Relaxed crystal structures

Ni2MoO6 (P6322), relaxed in r2SCAN+U:
{"group": "P6_322", "cell": {"a": 5.057, "c": 10.312}, "sites": [["Ni", "2c", "1/3", "2/3", 0.25], ["Ni", "2d", "1/3", "2/3", 0.75], ["Mo", "2b", 0, 0, 0.25], ["O", "12i", 0.0311, 0.3419, 0.3454]]}

Ni2MoO6 (P-1), relaxed in r2SCAN+U:
{"group": "P-1", "cell": {"a": 4.978, "b": 7.63, "c": 7.893, "alpha": 84.92, "beta": 110.05, "gamma": 70.8}, "sites": [["Ni", "2i", 0.7966, 0.4064, 0.0006], ["Ni", "2i", 0.4002, 0.2023, 0.0031], ["Mo", "2i", 0.1747, 0.94, 0.2539], ["O", "2i", 0.3167, 0.88, 0.4871], ["O", "2i", 0.4612, 0.9575, 0.1711], ["O", "2i", 0.8499, 0.1696, 0.1591], ["O", "2i", 0.0518, 0.7588, 0.1541], ["O", "2i", 0.2027, 0.383, 0.1301], ["O", "2i", 0.6147, 0.5596, 0.1282]]}

Ni2MoO6 (P-3), relaxed in r2SCAN+U:
{"group": "P-3", "cell": {"a": 5.066, "c": 21.083}, "sites": [["Ni", "2d", "1/3", "2/3", 0.0139], ["Ni", "2c", 0, 0, 0.0972], ["Mo", "2d", "2/3", "1/3", 0.1181], ["Ni", "2c", 0, 0, 0.2244], ["Ni", "2d", "1/3", "2/3", 0.216], ["Mo", "2d", "2/3", "1/3", 0.3038], ["O", "6g", 0.3721, 0.0359, 0.0582], ["O", "6g", 0.3378, 0.3179, 0.1645], ["O", "6g", 0.333, -0.0076, 0.2748], ["O", "2d", "2/3", "1/3", 0.3835], ["O", "2d", "1/3", "2/3", 0.4101], ["O", "2d", "1/3", "2/3", 0.4673]]}

Ni2MoO6 (C222), relaxed in r2SCAN+U:
{"group": "C222", "cell": {"a": 7.857, "b": 6.094, "c": 10.559}, "sites": [["Ni", "2a", 0, 0, 0], ["Ni", "2b", 0, 0.5, 0], ["Mo", "4k", 0.25, 0.25, 0.1806], ["Ni", "4k", 0.25, 0.25, 0.8487], ["O", "4e", 0.2501, 0, 0], ["O", "8l", 0.017, 0.2498, 0.129], ["O", "8l", 0.2506, 0.0134, 0.2713], ["O", "4h", 0, 0.0989, 0.5]]}

Ni2MoO6 (P1), relaxed in r2SCAN+U:
{"group": "P1", "cell": {"a": 5.089, "b": 5.089, "c": 35.367, "alpha": 91.46, "beta": 91.61, "gamma": 119.67}, "sites": [["Ni", "1a", 0, 0, 0], ["Ni", "1a", 0.3388, 0.6629, 0], ["Ni", "1a", 0.6607, 0.3409, 0], ["Ni", "1a", 0.6796, 0.0176, 0.0677], ["Ni", "1a", 0.0159, 0.6809, 0.0679], ["Ni", "1a", 0.3202, 0.9864, 0.9323], ["Ni", "1a", 0.9844, 0.3234, 0.9323], ["Ni", "1a", 0.7653, 0.0973, 0.3116], ["Ni", "1a", 0.4314, 0.4294, 0.3116], ["Ni", "1a", 0.1867, 0.8525, 0.5513], ["Ni", "1a", 0.8568, 0.1902, 0.5612], ["Ni", "1a", 0.5453, 0.5441, 0.6147], ["Ni", "1a", 0.9039, 0.2372, 0.6854], ["Ni", "1a", 0.5726, 0.5718, 0.6908], ["Mo", "1a", 0.3638, 0.3644, 0.1168], ["Mo", "1a", 0.6365, 0.6395, 0.8832], ["Mo", "1a", 0.0794, 0.7444, 0.2603], ["Mo", "1a", 0.1173, 0.7823, 0.3628], ["Mo", "1a", 0.5028, 0.503, 0.5067], ["Mo", "1a", 0.2159, 0.8822, 0.6275], ["Mo", "1a", 0.2567, 0.9228, 0.7376], ["O", "1a", 0.336, -0.0352, 0.0316], ["O", "1a", -0.0386, 0.3376, 0.0314], ["O", "1a", 0.6735, 0.6744, 0.0293], ["O", "1a", 0.6644, 1.041, 0.9685], ["O", "1a", 1.0367, 0.6666, 0.9684], ["O", "1a", 0.3263, 0.3281, 0.9708], ["O", "1a", 0.0261, 0.0268, 0.0981], ["O", "1a", 0.3598, 0.6942, 0.0995], ["O", "1a", 0.6939, 0.3612, 0.0998], ["O", "1a", 0.9745, 0.9768, 0.9018], ["O", "1a", 0.64, 0.3094, 0.9003], ["O", "1a", 0.3068, 0.6432, 0.9004], ["O", "1a", 0.3755, 0.3765, 0.1644], ["O", "1a", 0.6244, 0.6276, 0.8356], ["O", "1a", 0.7151, 0.0454, 0.1718], ["O", "1a", 0.7256, 0.0589, 0.2058], ["O", "1a", 0.0622, 0.7272, 0.2127], ["O", "1a", 0.0866, 0.0846, 0.2786], ["O", "1a", 0.4194, 0.7513, 0.2787], ["O", "1a", 0.7541, 0.4195, 0.2786], ["O", "1a", 0.4421, 0.1073, 0.3444], ["O", "1a", 0.7771, 0.7748, 0.3443], ["O", "1a", 0.1107, 0.4424, 0.3444], ["O", "1a", 0.1344, 0.7996, 0.4104], ["O", "1a", 0.8024, 0.1363, 0.4169], ["O", "1a", 0.8161, 0.1483, 0.4509], ["O", "1a", 0.485, 0.4854, 0.4591], ["O", "1a", 0.1708, 0.1856, 0.5246], ["O", "1a", 0.5246, 0.8501, 0.5245], ["O", "1a", 0.8356, 0.4955, 0.5246], ["O", "1a", 0.9089, 0.879, 0.592], ["O", "1a", 0.1926, 0.5656, 0.592], ["O", "1a", 0.5037, 0.1609, 0.5919], ["O", "1a", 0.5371, 0.8741, 0.6551], ["O", "1a", 0.2444, 0.2207, 0.6551], ["O", "1a", 0.898, 0.5824, 0.655], ["O", "1a", 0.589, 0.247, 0.7203], ["O", "1a", 0.9181, 0.9239, 0.7202], ["O", "1a", 0.2423, 0.5764, 0.7204], ["O", "1a", 0.2738, 0.9402, 0.7852], ["O", "1a", 0.9427, 0.2773, 0.7939], ["O", "1a", 0.9548, 0.288, 0.8279]]}

Ni2MoO6 (P1), relaxed in r2SCAN+U:
{"group": "P1", "cell": {"a": 5.033, "b": 4.999, "c": 25.401, "alpha": 91.66, "beta": 86.53, "gamma": 119.43}, "sites": [["Ni", "1a", 0, 0, 0], ["Ni", "1a", 0.3388, 0.6601, 0], ["Ni", "1a", 0.6597, 0.3379, 0.0001], ["Ni", "1a", 0.6215, -0.0141, 0.0957], ["Ni", "1a", 0.9612, 0.6532, 0.0952], ["Ni", "1a", 0.3743, 0.0086, 0.9048], ["Ni", "1a", 0.0373, 0.3442, 0.9047], ["Ni", "1a", 0.905, 0.6661, 0.2654], ["Ni", "1a", 0.5221, 0.0166, 0.4375], ["Ni", "1a", 0.858, 0.684, 0.438], ["Mo", "1a", 0.7284, 0.6781, 0.8349], ["Mo", "1a", 0.2671, 0.3127, 0.1717], ["Mo", "1a", 0.5872, 0.0064, 0.2653], ["Mo", "1a", 0.2157, 0.3567, 0.3588], ["Mo", "1a", 0.1673, 0.3473, 0.5086], ["O", "1a", 0.3088, 0.9497, 0.0442], ["O", "1a", 0.9339, 0.3205, 0.0442], ["O", "1a", 0.6503, 0.6632, 0.0406], ["O", "1a", 0.6889, 0.046, 0.9559], ["O", "1a", 0.0612, 0.6757, 0.956], ["O", "1a", 0.3514, 0.3382, 0.9592], ["O", "1a", 0.9668, 0.0105, 0.1358], ["O", "1a", 0.276, 0.6319, 0.1371], ["O", "1a", 0.5938, 0.3273, 0.1367], ["O", "1a", 0.0538, 0.0103, 0.8612], ["O", "1a", 0.718, 0.3366, 0.8592], ["O", "1a", 0.3816, 0.6742, 0.8593], ["O", "1a", 0.7543, 0.6844, 0.7687], ["O", "1a", 0.5589, 0.6749, 0.2237], ["O", "1a", 0.9004, 0.3051, 0.2225], ["O", "1a", 0.264, 0.0202, 0.223], ["O", "1a", 0.2389, 0.661, 0.3076], ["O", "1a", 0.8747, 0.0113, 0.3082], ["O", "1a", 0.5314, 0.3002, 0.3069], ["O", "1a", 0.5168, 0.6577, 0.3943], ["O", "1a", 0.8896, 0.3474, 0.3943], ["O", "1a", 0.199, 0.0352, 0.3944], ["O", "1a", 0.8356, 0.0108, 0.4845], ["O", "1a", 0.1766, 0.6897, 0.4841], ["O", "1a", 0.515, 0.3491, 0.4843], ["O", "1a", 0.1475, 0.3482, 0.5748], ["O", "1a", 0.8032, 0.6809, 0.5971], ["O", "1a", 0.7904, 0.6802, 0.6446], ["O", "1a", 0.1116, 0.3475, 0.6993], ["O", "1a", 0.0983, 0.3501, 0.7468]]}

Ni2MoO6 (P-1), relaxed in r2SCAN+U:
{"group": "P-1", "cell": {"a": 5.096, "b": 6.868, "c": 6.937, "alpha": 111.57, "beta": 98.4, "gamma": 103.69}, "sites": [["Ni", "2i", 0.1216, 0.0561, 0.219], ["Ni", "2i", 0.3455, 0.7671, 0.8857], ["Mo", "2i", 0.3297, 0.6191, 0.3151], ["O", "2i", 0.0239, 0.9303, 0.5366], ["O", "2i", 0.0626, 0.3801, 0.2816], ["O", "2i", 0.2161, 0.7603, 0.1641], ["O", "2i", 0.2566, 0.0472, 0.9711], ["O", "2i", 0.4095, 0.4725, 0.7863], ["O", "2i", 0.4789, 0.7846, 0.5981]]}
